Relaxed structures: I4/mcm Pt3Ge(101) on P63mc BeO(0001)B

1 cell of Pt3Ge(101) on 4 of BeO(0001)B, with [1-1-1] along [11-20]; the film is strained by −2.6% and −4.0% in the plane and +4.9% along its normal. The learned potential PET-MAD placed the film on the substrate, for up to three pairs of terminations. DFT then relaxed up to 6 Å on each side of the interface, with the rest of the substrate held and the rest of the film rigid, and the same atoms of each slab alone.

The interface (36 Be, 6 Ge, 36 O and 18 Pt atoms), relaxed in r2SCAN+rVV10:
96
Lattice="5.3774 0 0 2.6887 4.657 0 0 0 46.08" pbc="T T F"
Be 2.721 1.573 6.763
Be 5.344 1.572 6.763
Be 4.033 3.843 6.764
O 1.345 0.776 6.92
O 4.032 0.836 6.96
O 2.739 3.077 6.96
O 5.326 3.075 6.96
Be 4.034 0.738 8.56
Be 2.657 3.123 8.56
Be 5.41 3.122 8.559
Be 1.345 0.775 8.676
O 2.683 1.548 9.131
O 5.383 1.547 9.132
O 4.033 3.886 9.132
O 6.722 3.88 9.148
Be 2.689 1.552 10.777
Be 5.377 1.552 10.777
Be 4.033 3.881 10.777
Be 6.722 3.881 10.777
O 1.344 0.776 11.31
O 4.033 0.776 11.31
O 2.689 3.105 11.31
O 5.377 3.105 11.31
Be 1.344 0.776 12.96
Be 4.033 0.776 12.96
Be 2.689 3.105 12.96
Be 5.377 3.105 12.96
O 2.689 1.552 13.493
O 5.377 1.552 13.493
O 4.033 3.881 13.493
O 6.722 3.881 13.493
Be 2.689 1.552 15.143
Be 5.377 1.552 15.143
Be 4.033 3.881 15.143
Be 6.722 3.881 15.143
O 1.344 0.776 15.676
O 4.033 0.776 15.676
O 2.689 3.105 15.676
O 5.377 3.105 15.676
Be 1.344 0.776 17.326
Be 4.033 0.776 17.326
Be 2.689 3.105 17.326
Be 5.377 3.105 17.326
O 2.689 1.552 17.86
O 5.377 1.552 17.86
O 4.033 3.881 17.86
O 6.722 3.881 17.86
Be 2.689 1.552 19.51
Be 5.377 1.552 19.51
Be 4.033 3.881 19.51
Be 6.722 3.881 19.51
O 1.344 0.776 20.043
O 4.033 0.776 20.043
O 2.689 3.105 20.043
O 5.377 3.105 20.043
Be 1.358 0.779 21.696
Be 4.022 0.778 21.697
Be 2.691 3.085 21.696
Be 5.379 3.099 21.655
O 5.379 1.56 22.207
O 4.047 3.869 22.206
O 6.712 3.867 22.205
O 2.69 1.547 22.282
Be 5.378 1.577 23.825
Be 6.693 3.848 23.82
Be 4.072 3.853 23.823
Be 2.692 1.542 24.045
O 1.269 0.722 24.406
O 4.111 0.715 24.399
O 5.382 3.092 24.438
O 2.696 3.184 24.404
Be 2.692 4.63 25.336
Ge 5.382 3.067 26.559
Pt 1.529 0.426 27.29
Pt 4.218 1.057 27.261
Pt 2.322 3.035 27.332
Ge 2.763 4.549 29.327
Pt 5.742 4.531 29.562
Pt 3.951 2.454 29.728
Pt 1.229 1.968 29.778
Ge 2.74 1.664 31.814
Pt 4.159 4.278 31.861
Pt 6.847 3.806 31.983
Pt 5.147 1.695 32.274
Pt 3.041 2.829 34.06
Pt 1.343 0.718 34.435
Pt 4.01 0.266 34.515
Ge 5.452 2.873 34.48
Pt 1.607 2.708 36.522
Ge 0.12 0.132 36.644
Pt 4.261 2.263 36.596
Pt 2.523 0.164 37.021
Pt 5.84 1.215 38.85
Pt 6.793 3.781 39.054
Pt 4.071 3.26 39.161
Ge 2.865 1.203 39.378

The strained slab of I4/mcm Pt3Ge(101) alone (6 Ge and 18 Pt atoms), relaxed in r2SCAN+rVV10:
24
Lattice="5.3774 0 0 2.6887 4.657 0 0 0 25.6" pbc="T T F"
Ge 5.282 3.097 6.604
Pt 4.096 1.037 6.79
Pt 1.372 0.494 6.95
Pt 2.284 3.058 7.048
Pt 5.789 4.327 9.022
Ge 2.84 4.363 9.12
Pt 4.037 2.223 9.351
Pt 1.322 1.796 9.475
Pt 4.255 4.17 11.43
Ge 2.83 1.563 11.498
Pt 6.937 3.739 11.559
Pt 5.247 1.609 11.898
Pt 3.14 2.743 13.684
Pt 4.109 0.18 14.14
Pt 1.443 0.632 14.06
Ge 5.551 2.788 14.104
Pt 1.707 2.622 16.147
Pt 4.36 2.177 16.221
Ge 0.22 0.047 16.268
Pt 2.623 0.078 16.646
Pt 5.94 1.129 18.475
Pt 6.893 3.695 18.678
Pt 4.171 3.175 18.785
Ge 2.965 1.117 19.003

The interface (36 Be, 6 Ge, 36 O and 18 Pt atoms), relaxed in r2SCAN+rVV10:
96
Lattice="5.3774 0 0 2.6887 4.657 0 0 0 48" pbc="T T F"
O 2.693 4.628 7.392
Be 2.678 3.329 8.34
Be 1.168 0.667 8.366
Be 4.239 0.66 8.355
O 2.69 1.535 8.667
Be 5.376 3.11 8.981
O 5.388 1.595 9.126
O 4.056 3.853 9.128
O 6.68 3.858 9.123
Be 2.692 1.552 10.547
Be 5.375 1.518 10.735
Be 4.024 3.886 10.73
Be 6.747 3.886 10.736
O 1.372 0.784 11.209
O 4.007 0.78 11.21
O 2.701 3.077 11.209
O 5.384 3.094 11.241
Be 1.344 0.776 12.864
Be 4.033 0.776 12.864
Be 2.689 3.105 12.864
Be 5.377 3.105 12.864
O 2.689 1.552 13.397
O 5.377 1.552 13.397
O 4.033 3.881 13.397
O 6.722 3.881 13.397
Be 2.689 1.552 15.047
Be 5.377 1.552 15.047
Be 4.033 3.881 15.047
Be 6.722 3.881 15.047
O 1.344 0.776 15.58
O 4.033 0.776 15.58
O 2.689 3.105 15.58
O 5.377 3.105 15.58
Be 1.344 0.776 17.23
Be 4.033 0.776 17.23
Be 2.689 3.105 17.23
Be 5.377 3.105 17.23
O 2.689 1.552 17.763
O 5.377 1.552 17.763
O 4.033 3.881 17.763
O 6.722 3.881 17.763
Be 2.689 1.552 19.413
Be 5.377 1.552 19.413
Be 4.033 3.881 19.413
Be 6.722 3.881 19.413
O 1.344 0.776 19.946
O 4.033 0.776 19.946
O 2.689 3.105 19.946
O 5.377 3.105 19.946
Be 1.344 0.776 21.596
Be 4.033 0.776 21.596
Be 2.689 3.105 21.596
Be 5.377 3.105 21.596
O 2.689 1.552 22.129
O 5.377 1.552 22.129
O 4.033 3.881 22.129
O 6.722 3.881 22.129
Be 2.689 1.548 23.771
Be 5.385 1.55 23.775
Be 4.037 3.888 23.767
Be 6.722 3.885 23.768
O 1.352 0.775 24.263
O 4.036 0.761 24.333
O 2.676 3.115 24.323
O 5.394 3.119 24.317
Be 1.339 0.776 25.901
Be 4.058 0.832 26.001
Be 2.741 3.094 25.962
Be 5.319 3.071 25.968
O 2.68 1.563 26.391
O 5.412 1.56 26.362
O 4.035 3.889 26.375
Pt 6.637 4.003 28.199
Ge 2.763 1.498 28.437
Pt 5.682 1.478 28.636
Pt 3.973 3.6 28.564
Pt 2.885 0.411 30.726
Ge 5.283 0.431 30.857
Pt 6.515 2.544 31.028
Pt 3.766 2.983 31.098
Pt 1.311 0.611 33.123
Pt 3.99 1.076 33.245
Ge 5.262 3.227 33.175
Pt 2.294 3.19 33.575
Pt 5.565 2.055 35.361
Pt 3.868 4.167 35.736
Ge 2.599 2.011 35.781
Pt 6.534 4.619 35.816
Pt 4.132 2.177 37.824
Ge 5.333 0.095 37.945
Pt 6.785 2.622 37.897
Pt 2.359 0.064 38.322
Pt 2.988 3.67 40.151
Pt 3.94 1.104 40.355
Pt 1.218 1.624 40.462
Ge 5.39 3.682 40.679
